Relaxed surfaces of Ti2ReIn (Fm-3m)

Miller indices refer to the conventional cell with roughly a = 6.5 Å. A slab's termination, or an adsorbate's site, needn't be the most stable one. Unless it was free, the lattice is the bulk crystal's, which may come from another functional.

A (110) slab (7 In, 7 Re and 14 Ti atoms), relaxed in r2SCAN:
28
Lattice="4.5477 0 0 0 6.4314 0 0 0 28.3432" pbc="T T F"
In 0 3.216 7.112
Ti 2.274 1.441 7.335
Ti 2.274 4.991 7.335
Re 0 0 7.595
Ti 0 1.64 9.563
Re 2.274 3.216 9.594
Ti 0 4.792 9.563
In 2.274 0 9.711
Re 0 0 11.929
Ti 2.274 1.629 11.914
In 0 3.216 11.88
Ti 2.274 4.802 11.914
In 2.274 0 14.172
Ti 0 1.606 14.172
Re 2.274 3.216 14.172
Ti 0 4.826 14.172
Re 0 0 16.414
Ti 2.274 1.629 16.429
Ti 2.274 4.802 16.429
In 0 3.216 16.463
In 2.274 0 18.632
Re 2.274 3.216 18.749
Ti 0 1.64 18.78
Ti 0 4.792 18.78
Re 0 0 20.748
Ti 2.274 1.441 21.009
Ti 2.274 4.991 21.009
In 0 3.216 21.231

A (111) slab (8 In, 8 Re and 16 Ti atoms), relaxed in r2SCAN:
32
Lattice="4.5477 0 0 0 7.8769 0 0 0 29.5528" pbc="T T F"
In 0 2.642 7.337
Ti 2.274 1.116 8.261
Ti 0 5.393 8.327
Re 2.274 3.909 9.295
Re 0 0.018 9.359
Ti 2.274 6.526 9.898
Ti 0 2.645 10.099
In 2.274 1.262 11.03
In 0 5.29 11.08
Ti 2.274 3.926 11.942
Ti 0 0.007 12.02
Re 0 2.621 12.929
Re 2.274 6.564 12.951
Ti 2.274 1.293 13.829
Ti 0 5.27 13.856
In 2.274 3.922 14.732
In 0 0.016 14.821
Ti 0 2.645 15.724
Ti 2.274 6.545 15.697
Re 2.274 1.317 16.624
Re 0 5.251 16.602
Ti 2.274 3.931 17.533
Ti 0 0.013 17.611
In 0 2.676 18.522
In 2.274 6.525 18.473
Ti 2.274 1.294 19.454
Ti 0 5.29 19.655
Re 2.274 3.92 20.194
Re 0 0.03 20.257
Ti 2.274 6.423 21.226
Ti 0 2.822 21.292
In 2.274 1.297 22.216

A (331) slab (14 In, 14 Re and 28 Ti atoms), relaxed in r2SCAN:
56
Lattice="9.0954 0 0 2.2739 9.9115 0 0 0 25.0283" pbc="T T F"
In 4.553 3.039 7.342
Ti 2.152 1.471 7.805
Ti 6.955 1.479 7.804
Re 9.098 0.041 8.374
Re 4.547 0.142 8.369
Ti 4.573 8.508 8.434
Ti 9.073 8.526 8.418
In 2.247 6.745 8.525
In 6.846 6.759 8.552
Ti 9.083 5.063 9.163
Ti 4.556 5.208 9.213
Re 2.29 3.657 9.667
Re 6.807 3.652 9.688
Ti 9.103 2.205 9.809
Ti 4.544 2.104 9.974
In 2.244 0.554 10.408
In 6.855 0.575 10.404
Ti 2.266 8.824 10.605
Ti 6.831 8.87 10.619
Re 4.55 7.293 10.99
Re 9.093 7.268 10.969
Ti 2.263 5.734 11.282
Ti 6.831 5.75 11.299
In 4.548 4.233 11.846
In 9.093 4.202 11.835
Ti 2.279 2.663 12.14
Ti 6.814 2.669 12.154
Re 4.549 1.048 12.516
Re 9.094 1.038 12.512
Ti 4.543 9.335 12.888
Ti 9.103 9.33 12.874
In 2.274 7.765 13.182
In 6.824 7.796 13.193
Ti 9.086 6.248 13.729
Ti 4.559 6.265 13.746
Re 2.271 4.705 14.038
Re 6.824 4.73 14.059
Ti 9.086 3.128 14.41
Ti 4.556 3.174 14.424
In 2.304 1.532 14.621
In 6.789 1.512 14.624
Ti 2.277 9.894 15.054
Ti 6.814 9.793 15.22
Re 9.11 8.346 15.34
Re 4.532 8.341 15.361
Ti 2.266 6.79 15.815
Ti 6.834 6.935 15.866
In 9.071 5.24 16.476
In 4.575 5.253 16.503
Ti 2.249 3.49 16.594
Ti 6.844 3.472 16.61
Re 9.096 1.945 16.659
Re 4.545 2.046 16.655
Ti 2.396 0.616 17.223
Ti 6.688 0.608 17.224
In 2.268 8.96 17.686

A (100) slab (10 In, 10 Re and 20 Ti atoms), relaxed in r2SCAN:
40
Lattice="6.4314 0 0 0 6.4314 0 0 0 30.7786" pbc="T T F"
Ti 1.608 1.608 7.673
Ti 1.608 4.824 7.673
In 3.733 0 8.463
In 5.914 3.216 8.463
Re 0.16 0 9.055
Re 3.056 3.216 9.055
Ti 1.608 1.608 10.481
Ti 1.608 4.824 10.481
Ti 4.824 1.608 10.574
Ti 4.824 4.824 10.574
In 0.036 0 12.178
Re 3.248 0 12.203
In 3.18 3.216 12.178
Re 6.399 3.216 12.203
Ti 1.608 1.608 13.797
Ti 4.824 1.608 13.761
Ti 1.608 4.824 13.797
Ti 4.824 4.824 13.761
Re 0.005 0 15.389
In 3.238 0 15.389
Re 3.21 3.216 15.389
In 6.409 3.216 15.389
Ti 1.608 1.608 16.981
Ti 4.824 1.608 17.018
Ti 1.608 4.824 16.981
Ti 4.824 4.824 17.018
In 0.036 0 18.6
Re 3.248 0 18.575
In 3.18 3.216 18.6
Re 6.399 3.216 18.575
Ti 4.824 1.608 20.204
Ti 4.824 4.824 20.204
Ti 1.608 1.608 20.298
Ti 1.608 4.824 20.298
Re 0.16 0 21.724
Re 3.056 3.216 21.724
In 3.733 0 22.315
In 5.914 3.216 22.315
Ti 1.608 1.608 23.106
Ti 1.608 4.824 23.106
